Relaxed structures: I-42m Cu2CdGeTe4(001) on I-42m Cu2CdSiTe4(001)

1 cell of Cu2CdGeTe4(001) on 1 of Cu2CdSiTe4(001), with [010] along [100]; the film is strained by −0.5% and −0.5% in the plane and +0.8% along its normal. The learned potential PET-MAD placed the film on the substrate, for up to three pairs of terminations. DFT then relaxed up to 6 Å on each side of the interface, with the rest of the substrate held and the rest of the film rigid, and the same atoms of each slab alone.

The interface (8 Cd, 16 Cu, 4 Ge, 4 Si and 32 Te atoms), relaxed in r2SCAN+rVV10:
64
Lattice="6.1193 0 0 0 6.1193 0 0 0 60.48" pbc="T T F"
Cu 3.054 0.032 7.758
Te 4.938 1.543 7.766
Te 1.202 4.6 7.762
Cd 3.054 3.055 9.303
Si 6.117 0.001 9.398
Te 1.423 1.406 10.972
Te 4.691 4.713 10.966
Cu 3.06 0 12.32
Cu 0 3.06 12.32
Te 4.465 1.655 13.676
Te 1.655 4.465 13.676
Cd 0 0 15.267
Si 3.06 3.06 15.267
Te 1.655 1.655 16.858
Te 4.465 4.465 16.858
Cu 3.06 0 18.214
Cu 0 3.06 18.214
Te 4.714 1.405 19.57
Te 1.405 4.714 19.57
Si 0 0 21.161
Cd 3.06 3.06 21.161
Te 1.405 1.405 22.752
Te 4.714 4.714 22.752
Cu 3.06 0 24.108
Cu 0 3.06 24.108
Te 4.465 1.653 25.46
Te 1.655 4.464 25.461
Cd 6.117 6.116 27.04
Si 3.058 3.056 27.053
Te 1.645 1.645 28.634
Te 4.47 4.468 28.635
Cu 6.118 3.057 29.997
Cu 3.058 6.118 29.994
Te 4.679 1.436 31.337
Te 1.439 4.677 31.337
Cd 3.056 3.054 32.979
Ge 6.116 6.113 32.993
Te 1.445 1.44 34.636
Te 4.671 4.664 34.636
Cu 0 3.051 35.985
Cu 3.059 6.111 35.98
Te 4.497 1.612 37.336
Te 1.612 4.502 37.337
Ge 3.054 3.055 38.989
Cd 6.112 6.114 38.992
Te 1.615 1.605 40.641
Te 4.5 4.494 40.643
Cu 0 3.051 41.996
Cu 3.059 6.111 42.001
Te 4.671 1.442 43.353
Te 1.438 4.672 43.352
Cd 3.053 3.054 45.007
Ge 6.113 6.115 45.005
Te 1.441 1.435 46.659
Te 4.675 4.665 46.657
Cu 0 3.051 48.017
Cu 3.059 6.111 48.011
Te 4.526 1.599 49.359
Te 1.588 4.508 49.359
Ge 3.055 3.054 50.976
Cd 6.116 6.111 51.104
Te 1.836 1.481 52.678
Cu 6.113 3.037 52.725
Te 4.284 4.611 52.678

The strained slab of I-42m Cu2CdGeTe4(001) alone (4 Cd, 8 Cu, 4 Ge and 16 Te atoms), relaxed in r2SCAN+rVV10:
32
Lattice="6.1193 0 0 0 6.1193 0 0 0 34.56" pbc="T T F"
Cu 3.059 0.014 6.529
Te 4.893 1.568 6.586
Te 1.245 4.554 6.585
Cd 3.058 3.047 8.189
Ge 6.118 6.111 8.297
Te 1.466 1.443 9.921
Te 4.65 4.656 9.92
Cu 0 3.05 11.266
Cu 3.06 6.109 11.261
Te 4.498 1.61 12.617
Te 1.612 4.5 12.618
Ge 3.054 3.054 14.27
Cd 6.113 6.112 14.272
Te 1.616 1.603 15.922
Te 4.501 4.492 15.924
Cu 0 3.05 17.276
Cu 3.06 6.109 17.282
Te 4.672 1.44 18.634
Te 1.438 4.67 18.633
Cd 3.053 3.053 20.288
Ge 6.114 6.113 20.286
Te 1.441 1.433 21.94
Te 4.675 4.663 21.938
Cu 0 3.05 23.298
Cu 3.06 6.109 23.292
Te 4.526 1.597 24.64
Te 1.589 4.507 24.64
Ge 3.055 3.052 26.257
Cd 6.117 6.11 26.385
Te 1.837 1.48 27.959
Cu 6.113 3.035 28.006
Te 4.284 4.609 27.959
